Relaxed structures from a DFT study of Ta on Ni's site at the antiphase boundary on (112) in NiAl (Pm-3m)

They can include metastable forms and reference structures, such as a clean host or a free molecule. Learned potentials proposed many of the starting structures, and made any amorphous part.

A guest at one site (Al84Ni83Ta), relaxed in r2SCAN:
168
Lattice="8.1003 0 0 0 9.9208 0 -2.0251 -2.4997 24.6949" pbc="T T T"
Al 2.025 0.826 0.501
Al 6.075 0.824 0.503
Ni 2.025 3.308 0.505
Ni 6.076 3.305 0.503
Al 2.027 5.787 0.501
Al 6.073 5.785 0.502
Ni 2.025 8.266 0.505
Ni 6.075 8.264 0.506
Ni 0 1.644 1.665
Ni 4.051 1.635 1.671
Al 0 4.122 1.666
Al 4.051 4.117 1.672
Ni 0 6.6 1.661
Ni 4.05 6.599 1.669
Al 0 9.082 1.663
Al 4.05 9.077 1.671
Ni 2.023 -0.024 2.833
Ni 6.078 -0.025 2.833
Al 2.027 2.458 2.83
Al 6.074 2.456 2.83
Ni 2.027 4.941 2.829
Ni 6.074 4.94 2.831
Al 2.026 7.417 2.833
Al 6.074 7.416 2.834
Al 0 0.797 3.993
Al 4.051 0.785 4.001
Ni 0 3.275 3.989
Ni 4.051 3.259 4.001
Al 4.05 5.748 4.004
Al 0 5.76 3.99
Ni 0 8.24 3.984
Ni 4.05 8.222 4.005
Ni 2.023 1.612 5.158
Ni 6.078 1.61 5.159
Al 2.028 4.097 5.153
Al 6.072 4.096 5.153
Ni 2.025 6.574 5.169
Ni 6.076 6.574 5.17
Al 2.025 9.053 5.16
Al 6.076 9.052 5.161
Ni 4.05 -0.066 6.334
Ni 0 -0.019 6.329
Al 0 2.439 6.32
Al 4.051 2.413 6.335
Ni 0 4.927 6.307
Ni 4.05 4.899 6.344
Al 0 7.404 6.316
Al 4.05 7.374 6.35
Al 2.027 0.761 7.489
Al 6.073 0.76 7.489
Ni 2.04 3.255 7.458
Ni 6.062 3.254 7.459
Al 2.033 5.732 7.506
Al 6.068 5.731 7.507
Ni 2.02 8.205 7.475
Ni 6.08 8.204 7.476
Al 0 4.093 8.589
Ni 0.001 6.591 8.645
Ni 4.05 1.542 8.697
Ni 0.001 1.61 8.681
Al 4.051 4.041 8.688
Ni 4.05 6.496 8.75
Al 0 9.033 8.654
Al 4.05 8.979 8.67
Ni 2.025 -0.08 9.784
Ni 6.074 -0.083 9.783
Al 2.091 2.413 9.766
Al 6.009 2.41 9.766
Ni 1.974 4.893 9.83
Ni 6.127 4.892 9.832
Al 2.031 7.434 9.816
Al 6.071 7.432 9.816
Al -0.002 0.651 10.95
Al 4.05 0.567 10.966
Al 4.05 5.543 10.987
Al 0.001 5.889 10.96
Ni 4.05 3.064 11.12
Ni 4.051 8.013 11.101
Ni 0.001 8.207 11.072
Ta -0.001 3.313 11.196
Ni 2.065 -0.651 12.304
Ni 6.034 -0.651 12.304
Ni 2.061 4.333 12.323
Ni 6.039 4.331 12.327
Al 2.08 1.801 12.406
Al 6.019 1.801 12.406
Al 2.079 6.814 12.425
Al 6.023 6.813 12.426
Al 0 0.009 13.533
Ni 0.001 7.484 13.535
Al 4.05 0.031 13.582
Ni -0.001 2.538 13.59
Ni 4.05 2.535 13.635
Al 0 5.016 13.564
Al 4.05 4.991 13.61
Ni 4.051 7.525 13.621
Ni 2.017 0.895 14.688
Ni 6.083 0.895 14.688
Al 2.019 3.396 14.711
Al 6.08 3.396 14.711
Ni 2.032 5.877 14.69
Ni 6.068 5.877 14.69
Al 2.015 8.357 14.705
Al 6.086 8.357 14.705
Ni 0 -0.756 15.874
Ni 4.05 -0.781 15.903
Al 0 1.708 15.895
Al 4.049 1.697 15.89
Ni 0 4.192 15.904
Ni 4.05 4.172 15.915
Al 0 6.677 15.863
Al 4.05 6.665 15.893
Al 6.078 0.05 17.043
Al 2.023 0.05 17.043
Ni 2.026 2.528 17.05
Ni 6.074 2.527 17.049
Al 2.021 5.014 17.041
Al 6.079 5.014 17.041
Ni 2.025 7.489 17.038
Ni 6.075 7.49 17.039
Al 0 -1.613 18.204
Al 4.05 -1.622 18.215
Ni 0 0.866 18.212
Ni 4.05 0.86 18.209
Al 0 3.347 18.218
Al 4.05 3.338 18.222
Ni 0 5.829 18.205
Ni 4.05 5.811 18.212
Ni 2.025 -0.798 19.376
Ni 6.074 -0.798 19.374
Al 2.024 1.682 19.378
Al 6.076 1.682 19.378
Ni 2.028 4.167 19.381
Ni 6.073 4.168 19.38
Al 2.025 6.644 19.373
Al 6.075 6.644 19.372
Al 0 0.021 20.54
Al 4.05 0.019 20.541
Ni 0 2.503 20.539
Ni 4.05 2.497 20.542
Al 0 4.982 20.539
Al 4.05 4.98 20.544
Ni 0 7.458 20.532
Ni 4.05 7.46 20.54
Al 2.024 -1.644 21.705
Al 6.076 -1.643 21.704
Ni 2.026 0.835 21.708
Ni 6.074 0.837 21.707
Al 2.024 3.316 21.706
Al 6.076 3.317 21.705
Ni 2.026 5.799 21.706
Ni 6.074 5.8 21.703
Ni 0 -0.826 22.866
Ni 4.05 -0.828 22.87
Al 0 1.653 22.869
Al 4.05 1.652 22.871
Ni 0 4.133 22.867
Ni 4.05 4.132 22.868
Al 0 6.614 22.868
Al 4.05 6.613 22.871
Al 2.024 -0.013 24.036
Al 6.077 -0.011 24.033
Ni 2.025 2.466 24.036
Ni 6.075 2.47 24.036
Al 2.025 4.949 24.034
Al 6.075 4.951 24.031
Ni 2.025 7.429 24.035
Ni 6.076 7.43 24.033

A guest at one site (Al84Ni83Ta), relaxed in r2SCAN:
168
Lattice="8.1003 0 0 0 9.9208 0 -2.0251 -2.4997 24.6949" pbc="T T T"
Al 2.025 0.824 0.501
Al 6.076 0.823 0.503
Ni 2.025 3.303 0.501
Ni 6.075 3.303 0.501
Al 2.026 5.785 0.497
Al 6.075 5.783 0.501
Ni 2.025 8.266 0.499
Ni 6.075 8.264 0.503
Ni 0 1.645 1.664
Ni 4.05 1.645 1.663
Al -0.001 4.123 1.666
Al 4.051 4.124 1.665
Ni 0.001 6.601 1.664
Ni 4.049 6.602 1.666
Al -0.001 9.083 1.664
Al 4.051 9.084 1.663
Ni 2.025 -0.018 2.827
Ni 6.076 -0.022 2.836
Al 2.025 2.462 2.83
Al 6.075 2.46 2.832
Ni 2.025 4.944 2.827
Ni 6.074 4.939 2.838
Al 2.025 7.421 2.825
Al 6.075 7.418 2.83
Al 0.001 0.803 3.991
Al 4.049 0.804 3.99
Ni 0.002 3.278 3.997
Ni 4.049 3.279 3.996
Al -0.001 5.759 3.997
Al 4.05 5.76 3.997
Ni 0.002 8.233 3.986
Ni 4.047 8.235 3.985
Al 2.024 9.068 5.149
Ni 2.025 1.629 5.17
Ni 6.075 1.618 5.166
Al 2.025 4.108 5.153
Al 6.075 4.096 5.167
Ni 2.024 6.601 5.167
Ni 6.074 6.584 5.17
Al 6.075 9.058 5.154
Ni -0.003 -0.037 6.304
Ni 4.053 -0.037 6.3
Al -0.003 2.44 6.343
Al 4.053 2.441 6.342
Ni 0.002 4.915 6.32
Ni 4.047 4.917 6.319
Al -0.001 7.395 6.327
Al 4.048 7.396 6.325
Al 2.026 0.813 7.471
Al 6.074 0.792 7.485
Ni 6.075 3.24 7.514
Ni 2.026 3.297 7.474
Al 2.025 5.749 7.478
Al 6.075 5.73 7.483
Ni 6.072 8.219 7.482
Ni 2.022 8.26 7.483
Al -0.035 9.001 8.637
Al 4.077 9.003 8.633
Ni 0.016 1.594 8.739
Ni 4.035 1.596 8.738
Al -0.007 4.068 8.678
Al 4.059 4.071 8.678
Ni -0.025 6.524 8.675
Ni 4.074 6.527 8.673
Ni 6.066 -0.096 9.706
Al 2.024 7.313 9.744
Al 6.075 2.505 9.836
Al 2.031 2.627 9.836
Ni 6.075 4.946 9.784
Ni 2.026 4.962 9.794
Al 6.075 7.426 9.826
Ta 2.021 -0.018 10.073
Al -0.018 5.628 10.974
Al 4.069 5.637 10.973
Al -0.271 0.708 11.059
Al 4.309 0.72 11.064
Ni -0.023 3.147 11.114
Ni 4.082 3.163 11.119
Ni 0.045 8.131 11.075
Ni 4.006 8.138 11.072
Ni 6.073 -0.592 12.303
Ni 2.023 4.315 12.278
Ni 6.082 4.398 12.276
Al 2.023 1.797 12.36
Al 2.024 6.802 12.377
Al 6.078 6.842 12.409
Ni 2.029 -0.686 12.455
Al 6.077 1.959 12.497
Al 4.051 4.947 13.545
Al -0.006 -0.001 13.6
Al 4.057 -0.002 13.603
Ni 0.022 2.504 13.601
Ni 4.028 2.5 13.6
Al 0.002 4.951 13.55
Ni 0.013 7.476 13.568
Ni 4.039 7.472 13.564
Ni 2.027 5.841 14.648
Ni 2.025 0.89 14.692
Ni 6.076 0.89 14.704
Al 2.026 3.373 14.685
Al 6.076 3.394 14.721
Ni 6.075 5.852 14.662
Al 6.075 8.333 14.702
Al 2.026 8.311 14.756
Ni -0.005 -0.794 15.908
Ni 4.056 -0.794 15.91
Al 0.003 1.694 15.886
Al 4.048 1.693 15.886
Ni 0.003 4.171 15.882
Ni 4.048 4.17 15.879
Al 0.001 6.65 15.864
Al 4.05 6.65 15.863
Al 2.026 0.033 17.047
Al 6.076 0.033 17.046
Ni 2.026 2.511 17.037
Ni 6.075 2.507 17.049
Al 2.026 4.995 17.024
Al 6.075 4.997 17.028
Ni 6.075 7.468 17.039
Ni 2.026 7.463 17.052
Al 0.001 -1.635 18.215
Al 4.05 -1.635 18.216
Ni -0.001 0.849 18.21
Ni 4.052 0.85 18.211
Al 0.001 3.331 18.206
Al 4.05 3.332 18.206
Ni 0.001 5.806 18.193
Ni 4.049 5.806 18.194
Ni 2.025 -0.801 19.382
Ni 6.076 -0.804 19.38
Al 2.025 1.674 19.371
Al 6.076 1.674 19.375
Ni 2.025 4.153 19.369
Ni 6.075 4.16 19.37
Al 2.025 6.631 19.373
Al 6.075 6.633 19.369
Al 0 0.012 20.541
Al 4.05 0.012 20.541
Ni 0 2.493 20.533
Ni 4.05 2.492 20.534
Al 0.001 4.973 20.534
Al 4.05 4.973 20.534
Ni -0.001 7.451 20.539
Ni 4.052 7.451 20.541
Al 2.025 -1.65 21.703
Al 6.076 -1.65 21.703
Ni 2.025 0.831 21.703
Ni 6.075 0.832 21.703
Al 2.025 3.312 21.699
Al 6.075 3.312 21.7
Ni 2.025 5.792 21.702
Ni 6.075 5.791 21.701
Ni 0 -0.832 22.869
Ni 4.05 -0.834 22.868
Al 0 1.65 22.866
Al 4.05 1.649 22.867
Ni 0 4.128 22.863
Ni 4.05 4.129 22.863
Al 0 6.608 22.867
Al 4.05 6.607 22.869
Al 2.026 -0.012 24.031
Al 6.074 -0.013 24.031
Ni 2.026 2.466 24.029
Ni 6.075 2.467 24.031
Al 2.025 4.947 24.031
Al 6.075 4.947 24.03
Ni 2.025 7.429 24.031
Ni 6.076 7.428 24.03

A guest at one site (Al84Ni83Ta), relaxed in r2SCAN:
168
Lattice="8.1003 0 0 0 9.9208 0 -2.0251 -2.4997 24.6949" pbc="T T T"
Al 2.025 0.842 0.498
Al 6.075 0.843 0.497
Ni 2.026 3.326 0.494
Ni 6.074 3.328 0.493
Al 2.027 5.804 0.498
Al 6.073 5.805 0.496
Ni 2.022 8.282 0.503
Ni 6.078 8.283 0.501
Ni 0 1.675 1.665
Ni 4.05 1.676 1.665
Al 0 4.158 1.656
Al 4.05 4.159 1.661
Ni 0 6.634 1.654
Ni 4.05 6.639 1.677
Al 0 9.114 1.666
Al 4.051 9.115 1.666
Ni 2.018 0.026 2.831
Ni 6.083 0.025 2.832
Al 2.025 2.511 2.82
Al 6.075 2.51 2.819
Ni 2.024 4.989 2.833
Ni 6.078 4.989 2.833
Al 2.021 7.468 2.835
Al 6.079 7.468 2.834
Al 0 0.86 4.005
Al 4.05 0.854 3.982
Ni 0 3.339 3.983
Ni 4.05 3.338 3.987
Al 0 5.829 3.987
Al 4.05 5.817 4.009
Ni 0 8.319 4.022
Ni 4.05 8.289 4.001
Ni 2.041 1.696 5.134
Ni 6.059 1.696 5.134
Al 2.03 4.179 5.168
Al 6.07 4.178 5.168
Ni 2.018 6.656 5.167
Ni 6.083 6.655 5.167
Al 2.019 9.129 5.164
Al 6.082 9.128 5.164
Ni 4.051 0.025 6.288
Al 4.05 2.536 6.339
Al 0 2.562 6.275
Ni 0 5.051 6.303
Al 4.051 7.474 6.344
Ni 0 0.067 6.401
Ni 4.05 4.988 6.356
Al 0.001 7.491 6.361
Al 2.129 0.865 7.446
Al 5.972 0.866 7.446
Ni 2.016 3.353 7.532
Ni 6.084 3.354 7.532
Al 2.03 5.863 7.502
Al 6.07 5.863 7.502
Ni 2.043 8.315 7.503
Ni 6.059 8.316 7.504
Al 0 4.281 8.648
Al 4.05 -0.768 8.696
Al 4.05 4.232 8.685
Ni 4.05 6.704 8.738
Al 0.001 8.996 8.731
Ta 0.001 1.685 8.829
Ni 4.049 1.757 8.754
Ni 0 6.643 8.791
Ni 2.04 0.194 9.801
Ni 6.062 0.191 9.797
Ni 2.043 5.199 9.811
Ni 6.055 5.197 9.81
Al 5.949 2.781 9.949
Al 2.042 7.641 9.88
Al 6.059 7.639 9.879
Al 2.152 2.784 9.95
Al 4.052 0.72 11.009
Al -0.001 5.443 11.029
Al 4.05 5.677 11.01
Al 0 0.355 11.126
Ni 0.001 2.923 11.117
Ni 4.051 8.176 11.117
Ni 0 7.85 11.191
Ni 4.052 3.168 11.265
Ni 1.973 4.245 12.247
Ni 6.128 4.245 12.246
Ni 1.981 -0.727 12.271
Ni 6.121 -0.726 12.27
Al 1.982 1.744 12.395
Al 6.12 1.744 12.396
Al 1.981 6.703 12.387
Al 6.119 6.703 12.388
Al 4.05 -0.148 13.517
Al 4.051 4.807 13.51
Ni 4.049 7.317 13.517
Al 0 -0.088 13.64
Ni 4.051 2.345 13.581
Ni 0 2.427 13.622
Al 0 4.871 13.587
Ni -0.001 7.407 13.623
Ni 2.045 0.789 14.665
Ni 6.055 0.788 14.665
Al 2.032 3.281 14.681
Al 6.069 3.281 14.682
Ni 2.043 5.745 14.652
Ni 6.056 5.747 14.654
Al 2.039 8.236 14.685
Al 6.06 8.236 14.684
Al 4.049 6.563 15.842
Ni -0.001 -0.905 15.899
Ni 4.05 -0.877 15.861
Al 0 1.594 15.879
Al 4.05 1.6 15.869
Ni 0 4.067 15.886
Ni 4.05 4.079 15.861
Al 0.001 6.549 15.871
Al 2.028 -0.046 17.025
Al 6.072 -0.046 17.025
Ni 2.031 2.433 17.027
Ni 6.07 2.432 17.027
Al 2.028 4.916 17.017
Al 6.072 4.916 17.017
Ni 2.031 7.388 17.023
Ni 6.068 7.386 17.022
Al 0 -1.704 18.205
Al 4.05 -1.686 18.192
Ni -0.001 0.776 18.194
Ni 4.05 0.794 18.195
Al 0 3.259 18.202
Al 4.05 3.275 18.194
Ni -0.001 5.732 18.19
Ni 4.05 5.759 18.182
Ni 2.026 -0.851 19.371
Ni 6.073 -0.852 19.369
Al 2.024 1.625 19.36
Al 6.076 1.625 19.361
Ni 2.025 4.11 19.364
Ni 6.075 4.111 19.364
Al 2.025 6.585 19.359
Al 6.075 6.585 19.358
Al -0.001 -0.026 20.529
Al 4.051 -0.019 20.528
Ni -0.001 2.453 20.531
Ni 4.05 2.464 20.522
Al 0 4.935 20.529
Al 4.049 4.943 20.524
Ni 0 7.414 20.531
Ni 4.05 7.422 20.523
Al 2.025 -1.673 21.697
Al 6.075 -1.673 21.695
Ni 2.023 0.806 21.692
Ni 6.076 0.811 21.7
Al 2.025 3.289 21.692
Al 6.075 3.29 21.692
Ni 2.024 5.771 21.694
Ni 6.076 5.769 21.693
Ni -0.001 -0.843 22.86
Ni 4.052 -0.841 22.855
Al 0.002 1.638 22.86
Al 4.048 1.64 22.857
Ni 0.001 4.117 22.859
Ni 4.049 4.119 22.854
Al 0 6.598 22.863
Al 4.049 6.6 22.86
Al 2.026 -0.01 24.026
Al 6.074 -0.011 24.028
Ni 2.025 2.471 24.021
Ni 6.076 2.467 24.018
Al 2.026 4.951 24.03
Al 6.075 4.951 24.023
Ni 2.025 7.431 24.029
Ni 6.075 7.432 24.026

A guest at one site (Al84Ni83Ta), relaxed in r2SCAN:
168
Lattice="8.1003 0 0 0 9.9208 0 -2.0251 -2.4997 24.6949" pbc="T T T"
Al 2.024 0.722 0.502
Al 6.075 0.827 0.504
Ta 2.026 3.321 0.502
Ni 6.075 3.321 0.517
Al 6.076 5.81 0.514
Al 2.027 5.92 0.519
Ni 2.025 8.281 0.514
Ni 6.075 8.279 0.514
Ni 0.007 1.69 1.683
Ni 4.042 1.691 1.684
Ni -0.017 6.671 1.706
Ni 4.07 6.673 1.706
Al -0.007 9.123 1.689
Al 4.058 9.123 1.689
Al -0.093 4.202 1.758
Al 4.145 4.205 1.758
Ni 6.076 0.067 2.837
Ni 2.025 0.009 2.885
Al 6.076 2.512 2.877
Ni 2.026 4.983 2.863
Ni 6.077 5.026 2.903
Al 2.026 7.474 2.873
Al 6.076 7.496 2.872
Al 2.024 2.475 2.982
Al -0.007 0.86 4.046
Al 4.057 0.861 4.046
Ni 0.001 8.308 4.036
Ni 4.05 8.31 4.035
Ni -0.018 3.344 4.077
Ni 4.068 3.344 4.075
Al 0.004 5.835 4.054
Al 4.048 5.836 4.054
Ni 2.025 1.683 5.243
Ni 6.075 1.701 5.221
Al 2.025 4.173 5.221
Al 6.075 4.186 5.223
Ni 2.026 6.634 5.198
Ni 6.076 6.668 5.208
Al 2.025 9.127 5.213
Al 6.075 9.146 5.198
Ni 0.002 0.045 6.383
Ni 4.047 0.045 6.382
Al -0.001 2.515 6.4
Al 4.051 2.516 6.4
Ni 0.004 5.008 6.391
Ni 4.046 5.01 6.39
Al 0.002 7.482 6.381
Al 4.049 7.482 6.381
Al 6.075 0.873 7.547
Ni 2.025 3.351 7.539
Ni 6.075 3.362 7.529
Al 2.025 5.832 7.547
Al 6.075 5.84 7.542
Ni 2.025 8.309 7.535
Ni 6.076 8.32 7.519
Al 2.025 0.865 7.56
Al 0 -0.821 8.719
Al 4.05 -0.82 8.719
Al 0 4.139 8.723
Al 4.051 4.139 8.722
Ni 0.004 6.633 8.745
Ni 4.046 6.633 8.746
Ni 0 1.669 8.758
Ni 4.05 1.669 8.758
Ni 2.025 0.074 9.845
Ni 6.074 0.073 9.829
Ni 2.025 5.032 9.83
Ni 6.075 5.036 9.82
Al 6.075 7.546 9.848
Al 2.025 2.585 9.86
Al 6.074 2.587 9.854
Al 2.025 7.545 9.858
Al -0.005 0.679 11.003
Al 4.055 0.682 11.005
Al -0.003 5.642 10.997
Al 4.052 5.643 10.998
Ni -0.001 3.146 11.121
Ni 4.05 3.149 11.122
Ni -0.002 8.11 11.117
Ni 4.052 8.11 11.117
Ni 2.025 -0.668 12.275
Ni 6.075 -0.656 12.27
Ni 2.024 4.297 12.268
Ni 6.075 4.307 12.26
Al 2.023 1.801 12.384
Al 6.077 1.812 12.385
Al 2.025 6.763 12.385
Al 6.075 6.773 12.383
Al 0 -0.096 13.532
Al 4.049 -0.098 13.534
Al -0.001 4.866 13.526
Al 4.05 4.863 13.527
Ni 0.001 2.417 13.561
Ni 4.049 2.411 13.556
Ni 0.001 7.376 13.557
Ni 4.049 7.376 13.558
Ni 2.024 0.817 14.637
Ni 6.076 0.818 14.634
Ni 2.025 5.776 14.636
Ni 6.075 5.779 14.634
Al 2.027 3.309 14.66
Al 6.072 3.311 14.66
Al 2.025 8.268 14.667
Al 6.074 8.27 14.666
Al -0.001 1.614 15.837
Al 4.05 1.613 15.839
Ni 0 4.09 15.844
Al 0 6.575 15.837
Al 4.05 6.573 15.842
Ni 0 -0.867 15.855
Ni 4.05 -0.871 15.859
Ni 4.05 4.091 15.851
Al 2.026 -0.032 16.995
Al 6.074 -0.032 16.995
Ni 2.026 2.443 16.99
Ni 6.073 2.444 16.991
Al 2.026 4.929 16.997
Al 6.074 4.929 16.996
Ni 2.022 7.399 17.002
Ni 6.078 7.401 17.001
Al 0 -1.69 18.173
Al 4.05 -1.696 18.175
Ni 0 0.792 18.16
Ni 4.05 0.786 18.169
Al 0 3.277 18.159
Al 4.05 3.271 18.172
Ni 4.049 5.747 18.179
Ni 0 5.756 18.162
Ni 2.021 -0.858 19.334
Ni 6.079 -0.859 19.334
Al 2.026 1.625 19.323
Al 6.074 1.624 19.323
Ni 2.023 4.107 19.34
Ni 6.078 4.107 19.341
Al 2.023 6.579 19.34
Al 6.077 6.579 19.34
Al 0 -0.029 20.491
Al 4.051 -0.042 20.489
Ni 4.05 2.442 20.498
Ni 0 2.463 20.47
Al 0 4.938 20.501
Al 4.05 4.92 20.515
Ni 0 7.43 20.521
Ni 4.05 7.397 20.508
Ni 2.044 0.79 21.639
Ni 6.057 0.79 21.641
Al 2.022 -1.698 21.664
Al 6.078 -1.699 21.664
Al 2.033 3.278 21.672
Al 6.067 3.277 21.672
Ni 2.023 5.747 21.678
Ni 6.076 5.745 21.678
Al 0.001 1.666 22.721
Ni 4.051 -0.892 22.807
Al 4.051 1.624 22.841
Ni 0 4.127 22.83
Al 0 6.583 22.845
Al 4.05 6.56 22.844
Ni 0.001 -0.842 22.852
Ni 4.05 4.069 22.876
Al 2.126 -0.069 23.96
Al 5.975 -0.072 23.961
Ni 2.017 2.445 24.034
Ni 6.086 2.444 24.033
Al 2.033 4.935 24.027
Al 6.067 4.934 24.027
Ni 2.044 7.385 24.01
Ni 6.056 7.382 24.009

A guest at one site (Al84Ni83Ta), relaxed in r2SCAN:
168
Lattice="8.1003 0 0 0 9.9208 0 -2.0251 -2.4997 24.6949" pbc="T T T"
Al 2.017 0.855 0.519
Al 6.083 0.856 0.519
Ni 2.032 3.344 0.517
Ni 6.065 3.345 0.517
Ni 2.006 8.326 0.54
Ni 6.096 8.329 0.541
Al 1.929 5.857 0.586
Al 6.172 5.86 0.585
Ni 0 1.718 1.667
Ni 4.05 1.662 1.712
Al 0 4.165 1.706
Ni 4.051 6.632 1.692
Ni 0.001 6.678 1.733
Al 0 9.15 1.703
Al 4.051 9.126 1.703
Al 4.048 4.127 1.819
Ni 2.027 0.044 2.871
Ni 6.074 0.046 2.871
Al 2.017 2.512 2.874
Al 6.083 2.513 2.874
Ni 2.005 5 2.91
Ni 6.093 5.001 2.908
Al 2.028 7.487 2.883
Al 6.073 7.488 2.882
Al 0 0.871 4.033
Al 4.05 0.852 4.047
Ni 0 3.345 4.043
Ni 0 8.31 4.034
Ni 4.05 8.278 4.021
Ni 4.05 3.322 4.07
Al -0.001 5.832 4.059
Al 4.05 5.82 4.057
Ni 2.028 1.693 5.213
Ni 6.072 1.694 5.212
Al 2.024 4.171 5.22
Al 6.076 4.172 5.219
Ni 2.029 6.657 5.22
Ni 6.071 6.659 5.219
Al 2.028 9.137 5.202
Al 6.073 9.137 5.202
Ni 0.001 0.046 6.368
Ni 4.05 0.038 6.386
Al 0 2.516 6.384
Al 4.05 2.51 6.397
Ni 0 5.008 6.38
Ni 4.05 5.001 6.39
Al 0 7.482 6.382
Al 4.05 7.477 6.384
Al 2.024 0.868 7.543
Al 6.076 0.869 7.542
Ni 2.024 3.349 7.535
Ni 6.077 3.35 7.535
Al 2.024 5.829 7.545
Al 6.076 5.83 7.545
Ni 2.028 8.314 7.524
Ni 6.072 8.315 7.525
Al 0 -0.821 8.712
Al 4.05 -0.825 8.718
Ni 0 1.67 8.747
Al 0 4.138 8.716
Al 4.05 4.135 8.72
Ni 0 6.631 8.741
Ni 4.05 6.626 8.746
Ni 4.05 1.668 8.753
Ni 2.025 0.069 9.826
Ni 6.076 0.069 9.824
Ni 2.025 5.028 9.826
Ni 6.074 5.03 9.826
Al 2.024 7.54 9.848
Al 2.023 2.58 9.854
Al 6.078 2.581 9.856
Al 6.076 7.542 9.85
Al 0 0.68 10.997
Al 4.051 0.676 10.999
Al 0 5.641 10.993
Al 4.049 5.639 10.996
Ni 0.002 3.148 11.117
Ni 4.049 3.144 11.112
Ni 0.001 8.107 11.112
Ni 4.049 8.105 11.109
Ni 2.026 -0.664 12.268
Ni 6.074 -0.666 12.265
Ni 2.026 4.298 12.265
Ni 6.073 4.293 12.26
Al 2.026 1.803 12.381
Al 6.076 1.8 12.384
Al 2.024 6.766 12.378
Al 6.076 6.762 12.38
Al -0.001 -0.1 13.526
Al 4.051 -0.099 13.529
Al -0.002 4.86 13.521
Al 4.052 4.862 13.523
Ni 0.001 2.411 13.551
Ni 4.05 2.414 13.551
Ni -0.001 7.372 13.553
Ni 4.051 7.373 13.55
Ni 2.025 0.816 14.631
Ni 6.076 0.811 14.636
Ni 2.025 5.773 14.624
Ni 6.076 5.772 14.63
Al 2.025 3.307 14.657
Al 6.076 3.303 14.661
Al 2.025 8.266 14.659
Al 6.075 8.263 14.665
Al -0.001 1.611 15.832
Al 4.051 1.612 15.832
Ni -0.002 4.092 15.842
Ni 4.052 4.092 15.842
Al -0.001 6.573 15.835
Al 4.051 6.574 15.834
Ni 0.003 -0.873 15.852
Ni 4.048 -0.872 15.853
Al 2.025 -0.035 16.993
Al 6.076 -0.04 16.995
Ni 2.025 2.44 16.987
Ni 6.075 2.434 16.997
Al 2.025 4.932 16.979
Al 6.075 4.925 16.993
Ni 2.025 7.404 16.991
Ni 6.075 7.396 17.009
Al 0.002 -1.696 18.175
Al 4.047 -1.695 18.175
Ni 0.004 0.783 18.158
Ni 4.046 0.784 18.157
Al -0.001 3.27 18.157
Al 4.052 3.271 18.157
Ni 0.003 5.748 18.165
Ni 4.048 5.749 18.164
Ni 6.075 -0.868 19.343
Al 2.025 1.622 19.32
Al 6.076 1.609 19.318
Ni 2.025 4.119 19.307
Ni 6.075 4.097 19.334
Al 2.025 6.589 19.33
Al 6.075 6.571 19.344
Ni 2.025 -0.836 19.355
Al 0.002 -0.046 20.495
Al 4.047 -0.045 20.494
Ni -0.018 2.441 20.469
Ni 4.07 2.441 20.466
Al -0.007 4.929 20.503
Al 4.058 4.93 20.502
Ni 0.001 7.396 20.506
Ni 4.048 7.397 20.506
Ni 6.075 0.763 21.644
Al 2.027 3.315 21.558
Al 2.025 -1.685 21.674
Al 6.075 -1.708 21.674
Ni 2.025 0.809 21.685
Al 6.076 3.276 21.671
Ni 6.075 5.723 21.71
Ni 2.025 5.78 21.665
Ni -0.02 -0.887 22.836
Ni 4.069 -0.885 22.837
Al -0.097 1.581 22.792
Al 4.147 1.584 22.79
Ni 0.011 4.096 22.86
Ni 4.043 4.098 22.86
Al -0.008 6.585 22.858
Al 4.058 6.587 22.858
Al 2.023 -0.128 24.025
Al 6.075 -0.02 24.031
Ta 2.025 2.471 24.036
Ni 6.075 2.471 24.036
Al 6.076 4.962 24.041
Al 2.027 5.07 24.047
Ni 2.025 7.431 24.036
Ni 6.075 7.431 24.036
